Relaxed point defects in Ta6BCN (P312)

Each is one defect in a periodic cell, named by the atoms that it adds and removes. Nearby atoms may have rearranged, and its site needn't be the most stable one. Unless it was free, the lattice is the bulk crystal's, which may come from another functional.

Cu in place of one Ta atom (B6C6CuN6Ta35), relaxed in r2SCAN:
54
Lattice="-8.0982 -4.6755 0 8.0982 -4.6755 0 0 0 9.903" pbc="T T T"
N -2.688 -7.787 0.009
C 0.003 -6.238 0.001
B -8.067 -4.668 0.036
B -2.715 -4.671 0.002
B 2.694 -4.668 0.009
N 0 -3.112 0.005
C -2.685 -1.556 0.01
Ta 1.801 -6.308 1.239
Ta -0.885 -4.676 1.247
Ta -3.678 -3.116 1.24
Ta -0.88 -7.779 1.28
Ta -3.674 -6.215 1.262
Ta 4.522 -4.669 1.266
Ta 1.793 -3.065 1.258
Ta -0.897 -1.57 1.279
Cu -6.435 -4.817 1.456
Ta 0.913 -7.788 3.67
Ta -1.796 -6.254 3.679
Ta 3.606 -6.257 3.684
Ta -4.54 -4.676 3.672
Ta 0.895 -4.686 3.671
Ta 6.284 -4.678 3.688
Ta -1.804 -3.101 3.675
Ta 3.606 -3.096 3.687
Ta 0.906 -1.588 3.694
C 0.001 -6.238 4.935
B -2.702 -4.677 4.937
B 2.704 -4.675 4.947
N -0.002 -3.121 4.938
B 0 -0.002 4.949
N -2.696 -7.789 4.951
N 2.702 -7.789 4.958
C -2.697 -1.56 4.95
C 2.701 -1.561 4.956
Ta -0.897 -7.777 6.213
Ta 1.793 -6.252 6.207
Ta -3.61 -6.241 6.214
Ta -6.278 -4.675 6.21
Ta -0.879 -4.677 6.206
Ta 4.523 -4.672 6.213
Ta -3.607 -3.104 6.21
Ta 1.796 -3.099 6.216
Ta -0.903 -1.57 6.217
Ta 3.633 -6.207 8.6
Ta 0.881 -4.671 8.647
Ta 6.304 -4.672 8.649
Ta -1.79 -3.094 8.648
Ta 3.622 -3.116 8.619
Ta 0.94 -7.783 8.657
Ta -1.793 -6.253 8.65
Ta -4.55 -4.66 8.665
Ta 0.934 -1.55 8.669
N 2.765 -7.687 9.802
C 2.726 -1.59 9.87

Cu in place of one B atom (B5C6CuN6Ta36), relaxed in r2SCAN:
54
Lattice="-8.0982 -4.6755 0 8.0982 -4.6755 0 0 0 9.903" pbc="T T T"
C 0 -6.231 0
B 2.699 -4.675 0.007
N -5.389 -3.112 0
N 0 -3.128 0
N 5.389 -3.112 0
C -2.702 -1.56 0
C 2.702 -1.56 0
Cu 0 0 0
Ta 1.788 -6.258 1.261
Ta -3.608 -6.244 1.264
Ta -0.887 -4.678 1.264
Ta 4.526 -4.674 1.261
Ta -3.603 -3.104 1.264
Ta 1.784 -3.094 1.261
Ta -0.965 -7.673 1.35
Ta -6.163 -4.679 1.35
Ta -0.971 -1.674 1.35
Ta 0.908 -7.777 3.69
Ta 3.613 -6.253 3.671
Ta -1.796 -6.238 3.707
Ta -4.504 -4.676 3.707
Ta 0.876 -4.678 3.671
Ta 6.282 -4.676 3.69
Ta -1.798 -3.112 3.707
Ta 3.609 -3.095 3.671
Ta 0.909 -1.573 3.69
B 2.699 -4.675 4.92
C 0 -6.23 4.952
B -2.699 -4.675 4.983
N -5.395 -3.115 4.952
N 0 -3.121 4.952
N 5.395 -3.115 4.952
C -2.703 -1.56 4.952
C 2.703 -1.56 4.952
B 0 0 4.952
Ta -0.908 -7.777 6.213
Ta -3.613 -6.253 6.232
Ta 1.796 -6.238 6.196
Ta -6.282 -4.676 6.213
Ta -0.876 -4.678 6.232
Ta 4.504 -4.676 6.196
Ta -3.609 -3.095 6.232
Ta 1.798 -3.112 6.196
Ta -0.909 -1.573 6.213
Ta 0.965 -7.673 8.553
Ta -1.788 -6.258 8.642
Ta 3.608 -6.244 8.639
Ta -4.526 -4.674 8.642
Ta 0.887 -4.678 8.639
Ta 6.163 -4.679 8.553
Ta -1.784 -3.094 8.642
Ta 3.603 -3.104 8.639
Ta 0.971 -1.674 8.553
B -2.699 -4.675 9.896

Cu in place of one C atom (B6C5CuN6Ta36), relaxed in r2SCAN:
54
Lattice="-8.0982 -4.6755 0 8.0982 -4.6755 0 0 0 9.903" pbc="T T T"
B 0 -9.336 0
Cu 0 -6.234 0
B -2.686 -4.683 0
B 2.686 -4.683 0
N -5.381 -3.127 0
N 0 -3.097 0
N 5.381 -3.127 0
C 2.699 -1.558 0.009
Ta -3.598 -6.254 1.261
Ta -6.282 -4.664 1.261
Ta 4.508 -4.688 1.259
Ta -3.593 -3.103 1.259
Ta 1.781 -3.108 1.261
Ta -0.915 -1.56 1.259
Ta -0.987 -7.889 1.378
Ta 1.927 -6.261 1.378
Ta -0.94 -4.552 1.378
Ta 0.911 -7.777 3.695
Ta -1.792 -6.251 3.695
Ta 3.623 -6.251 3.712
Ta -4.509 -4.671 3.666
Ta 0.881 -4.674 3.695
Ta 6.272 -4.688 3.712
Ta -1.797 -3.088 3.712
Ta 3.608 -3.11 3.666
Ta 0.901 -1.569 3.666
C 2.699 -1.558 4.914
C 0 -6.234 4.952
B -2.703 -4.673 4.952
B 2.703 -4.673 4.952
N -5.394 -3.12 4.952
N 0 -3.112 4.952
N 5.394 -3.12 4.952
C -2.699 -1.558 4.989
B 0 -0.004 4.952
Ta -0.911 -7.777 6.208
Ta -3.623 -6.251 6.191
Ta 1.792 -6.251 6.208
Ta -6.272 -4.688 6.191
Ta -0.881 -4.674 6.208
Ta 4.509 -4.671 6.237
Ta -3.608 -3.11 6.237
Ta 1.797 -3.088 6.191
Ta -0.901 -1.569 6.237
Ta 0.987 -7.889 8.525
Ta -1.927 -6.261 8.525
Ta 0.94 -4.552 8.525
Ta 3.598 -6.254 8.642
Ta -4.508 -4.688 8.644
Ta 6.282 -4.664 8.642
Ta -1.781 -3.108 8.642
Ta 3.593 -3.103 8.644
Ta 0.915 -1.56 8.644
C -2.699 -1.558 9.894

Cu in place of one N atom (B6C6CuN5Ta36), relaxed in r2SCAN:
54
Lattice="-8.0982 -4.6755 0 8.0982 -4.6755 0 0 0 9.903" pbc="T T T"
N -2.694 -7.789 0.012
C -0.009 -6.223 0.001
B -8.082 -4.666 0.002
B -2.706 -4.666 0.001
B 2.705 -4.686 0.002
Cu -5.395 -3.115 0.003
C 2.705 -1.572 0.002
C -2.681 -1.548 0.001
Ta -0.89 -7.771 1.262
Ta -3.612 -6.236 1.263
Ta -0.884 -4.66 1.256
Ta 4.518 -4.686 1.263
Ta 1.789 -3.111 1.257
Ta -0.89 -1.57 1.257
Ta 1.712 -6.133 1.386
Ta -6.333 -4.802 1.388
Ta -3.464 -3.084 1.386
Ta 0.911 -7.772 3.699
Ta -1.782 -6.234 3.664
Ta 3.617 -6.247 3.698
Ta -4.514 -4.677 3.699
Ta 0.875 -4.659 3.717
Ta 6.294 -4.684 3.664
Ta -1.768 -3.097 3.716
Ta 3.598 -3.101 3.665
Ta 0.906 -1.589 3.717
N -2.695 -7.79 4.912
C -0.001 -6.229 4.953
B -8.096 -4.675 4.953
B -2.692 -4.675 4.953
B 2.704 -4.67 4.953
N -5.394 -3.115 4.953
N 0.004 -3.115 4.995
C -2.69 -1.553 4.953
C 2.703 -1.562 4.954
Ta -0.923 -7.773 6.19
Ta -3.597 -6.263 6.19
Ta 1.791 -6.247 6.207
Ta -6.275 -4.677 6.207
Ta -0.887 -4.685 6.242
Ta 4.532 -4.659 6.19
Ta -3.601 -3.096 6.208
Ta 1.809 -3.102 6.243
Ta -0.909 -1.558 6.242
Ta 0.774 -7.759 8.519
Ta 3.695 -6.134 8.521
Ta -4.455 -4.801 8.52
Ta -1.799 -6.246 8.649
Ta 0.892 -4.686 8.643
Ta 6.293 -4.661 8.649
Ta -1.8 -3.095 8.643
Ta 3.62 -3.111 8.65
Ta 0.923 -1.56 8.644
N 0.006 -3.114 9.894
